Relaxed point defects in ZrS3 (P21/m)

Each is one defect in a periodic cell, named by the atoms that it adds and removes. Nearby atoms may have rearranged, and its site needn't be the most stable one. Unless it was free, the lattice is the bulk crystal's, which may come from another functional.

S in place of one Zr atom (S37Zr11, charge +3, atomic moments summing to 0.6 μB), loosely relaxed in r2SCAN+rVV10:
48
Lattice="3.9781 0 8.9437 10.2942 0 0.0129 0 10.911 0" pbc="T T T"
S 1.261 3.184 0.66
S 1.649 9.757 1.216
S 6.764 2.675 1.436
S 6.888 6.339 1.522
S 1.723 6.429 1.472
S 4.832 6.362 1.518
S 9.961 6.428 1.464
S 4.791 9.95 1.502
S 6.849 10.017 1.5
S 4.704 2.74 1.553
S 9.872 2.73 1.612
S 10.012 10.04 1.569
Zr 5.725 0.895 3.032
Zr 10.953 4.589 2.965
Zr 10.982 8.196 3.044
Zr 5.846 4.525 3.057
Zr 5.872 8.171 3.07
S 10.767 0.919 3.866
S 3.251 8.267 3.883
S 3.203 0.9 4.003
S 3.238 4.468 3.957
S 8.439 4.524 3.99
S 8.434 8.23 4.006
S 8.578 0.935 4.082
S 5.92 2.674 4.936
S 10.981 6.326 4.928
S 5.887 10.03 4.935
S 5.827 6.322 4.971
S 10.997 2.647 5.078
S 10.979 10.116 5.099
Zr 3.24 6.488 5.633
Zr 8.427 6.379 5.845
Zr 3.333 10.03 5.849
Zr 3.422 2.657 5.893
Zr 8.426 2.758 5.973
Zr 8.383 10.006 5.974
S 4.29 8.057 7.327
S 4.415 0.8 7.426
S 9.552 4.588 7.4
S 12.534 8.172 7.357
S 7.381 0.948 7.521
S 9.433 0.912 7.521
S 12.66 0.913 7.489
S 7.5 4.628 7.524
S 7.404 8.159 7.481
S 9.46 8.164 7.453
S 12.889 4.509 7.597
S 4.606 4.329 7.672

S in place of one Zr atom (S37Zr11, charge +1, atomic moments summing to 0.6 μB), loosely relaxed in r2SCAN+rVV10:
48
Lattice="3.9781 0 8.9437 10.2942 0 0.0129 0 10.911 0" pbc="T T T"
S 1.66 2.958 1.25
S 1.649 9.712 1.289
S 6.846 2.7 1.48
S 4.788 2.756 1.506
S 1.755 6.29 1.465
S 9.999 6.319 1.46
S 4.84 6.356 1.514
S 6.896 6.354 1.506
S 4.777 9.967 1.498
S 6.839 10.008 1.481
S 10.026 2.674 1.607
S 10.04 10.121 1.759
Zr 5.754 0.903 3.036
Zr 11.016 8.09 3.028
Zr 5.865 4.539 3.077
Zr 11.007 4.518 3.103
Zr 5.854 8.169 3.064
S 10.523 0.711 3.52
S 3.266 0.926 3.937
S 3.267 8.182 3.939
S 3.282 4.533 3.959
S 8.439 4.525 3.991
S 8.432 8.206 3.984
S 8.501 0.947 4.057
S 5.931 2.681 4.933
S 5.897 10.025 4.933
S 10.949 10.057 4.947
S 10.988 2.737 5.037
S 5.865 6.363 4.951
S 11.001 6.367 4.969
Zr 3.306 2.704 5.823
Zr 3.275 6.37 5.821
Zr 8.427 6.363 5.835
Zr 3.326 10.057 5.777
Zr 8.395 9.975 5.936
Zr 8.472 2.784 5.961
S 4.358 4.551 7.339
S 4.314 8.185 7.329
S 4.35 0.902 7.396
S 12.591 0.898 7.415
S 9.478 8.157 7.422
S 12.556 8.24 7.386
S 7.404 0.928 7.464
S 9.46 0.886 7.465
S 12.604 4.528 7.454
S 7.426 4.602 7.49
S 9.485 4.603 7.45
S 7.421 8.153 7.47

S in place of one Zr atom (S37Zr11, charge -1, atomic moments summing to 0.7 μB), relaxed in r2SCAN+rVV10:
48
Lattice="3.9781 0 8.9437 10.2942 0 0.0129 0 10.911 0" pbc="T T T"
S 1.684 3.104 1.23
S 1.676 9.625 1.232
S 4.792 2.724 1.544
S 6.858 2.717 1.536
S 4.849 6.366 1.503
S 6.905 6.363 1.54
S 10.046 6.367 1.467
S 4.793 10.003 1.544
S 6.859 10.008 1.536
S 1.791 6.365 1.581
S 10.113 2.5 1.699
S 10.107 10.226 1.711
Zr 5.792 0.907 3.138
S 10.672 0.913 3.148
Zr 5.85 4.541 3.092
Zr 11.019 4.541 3.098
Zr 5.85 8.187 3.093
Zr 11.019 8.19 3.104
S 3.34 0.909 4.028
S 3.281 4.542 3.978
S 8.426 4.539 3.979
S 3.28 8.189 3.979
S 8.426 8.191 3.98
S 8.256 0.909 4.063
S 10.986 2.719 4.953
S 5.854 2.764 4.988
S 5.85 6.365 4.96
S 10.995 6.362 4.976
S 5.855 9.967 4.988
S 10.988 10.013 4.958
Zr 3.267 2.698 5.834
Zr 3.243 6.365 5.84
Zr 8.437 6.368 5.835
Zr 3.268 10.032 5.837
Zr 8.431 2.732 5.876
Zr 8.434 10.001 5.877
S 4.324 0.911 7.435
S 9.469 0.911 7.42
S 4.297 4.565 7.365
S 7.416 4.574 7.433
S 9.47 4.558 7.414
S 4.306 8.162 7.358
S 7.419 8.165 7.434
S 9.474 8.172 7.413
S 7.415 0.913 7.482
S 12.564 0.91 7.466
S 12.54 4.535 7.454
S 12.549 8.196 7.461

S in place of one Zr atom (S37Zr11, charge -3, atomic moments summing to 0.6 μB), loosely relaxed in r2SCAN+rVV10:
48
Lattice="3.9781 0 8.9437 10.2942 0 0.0129 0 10.911 0" pbc="T T T"
S 1.716 3.152 1.289
S 2.17 9.807 1.302
S 10.053 2.945 1.421
S 9.478 9.819 1.381
S 4.82 6.338 1.543
S 6.875 6.345 1.539
S 4.818 2.699 1.571
S 6.878 2.7 1.565
S 9.986 6.405 1.603
S 1.717 6.47 1.623
S 4.731 9.987 1.588
S 6.956 9.989 1.6
S 11.006 10.88 2.232
Zr 5.853 4.528 3.125
Zr 5.841 8.216 3.095
Zr 10.976 8.445 3.075
Zr 5.847 0.856 3.158
Zr 11.005 4.553 3.204
S 3.319 0.891 4.02
S 8.38 0.89 4.03
S 3.288 4.564 3.984
S 8.413 4.566 4.001
S 3.29 8.208 4.019
S 8.391 8.195 4.043
S 11.006 2.753 4.949
S 5.852 2.751 4.988
S 5.848 6.359 4.968
S 10.988 6.461 4.963
S 5.847 9.969 5.025
S 10.991 9.898 5.217
Zr 3.234 2.705 5.806
Zr 8.468 2.704 5.813
Zr 3.261 6.394 5.841
Zr 8.425 6.384 5.869
Zr 3.235 10.018 5.883
Zr 8.453 10.01 5.895
S 4.305 0.94 7.443
S 9.467 0.934 7.445
S 7.413 4.545 7.423
S 9.469 4.546 7.413
S 4.3 4.569 7.363
S 12.543 4.555 7.422
S 4.351 8.154 7.412
S 7.412 0.947 7.463
S 12.546 0.943 7.474
S 7.364 8.16 7.482
S 9.426 8.172 7.458
S 12.591 8.172 7.484

S in place of one Zr atom (S37Zr11, charge -5, atomic moments summing to 0.6 μB), loosely relaxed in r2SCAN+rVV10:
48
Lattice="3.9781 0 8.9437 10.2942 0 0.0129 0 10.911 0" pbc="T T T"
S 9.695 3.46 1.213
S 1.967 9.294 1.181
S 1.164 2.478 1.412
S 10.498 10.263 1.444
S 6.809 2.694 1.523
S 1.672 6.122 1.5
S 6.876 6.328 1.522
S 4.823 6.39 1.538
S 9.991 6.623 1.543
S 4.744 2.72 1.617
S 4.902 10.025 1.551
S 6.969 10.003 1.648
S 10.971 0.922 2.713
Zr 5.823 4.538 3.123
Zr 5.885 8.166 3.129
Zr 5.848 0.918 3.231
Zr 10.874 4.523 3.17
Zr 11.11 8.213 3.174
S 3.236 4.545 3.955
S 8.377 4.583 4.035
S 3.316 8.123 4.021
S 8.458 8.172 4.011
S 3.415 0.911 4.112
S 8.256 0.943 4.173
S 10.97 2.741 4.936
S 5.84 2.801 5.001
S 5.855 6.362 4.956
S 10.994 6.372 4.962
S 5.854 9.922 5.016
S 11.008 9.983 4.966
Zr 3.232 2.819 5.911
Zr 3.25 9.967 5.863
Zr 8.451 9.971 5.901
Zr 8.442 2.824 5.977
Zr 3.243 6.283 5.991
Zr 8.46 6.324 6.024
S 4.517 4.54 7.279
S 12.219 4.541 7.324
S 4.334 0.914 7.392
S 7.196 4.562 7.365
S 9.754 4.56 7.369
S 4.369 8.163 7.367
S 7.313 8.177 7.374
S 9.627 8.197 7.403
S 12.421 8.177 7.42
S 9.488 0.918 7.45
S 12.582 0.907 7.508
S 7.441 0.9 7.567
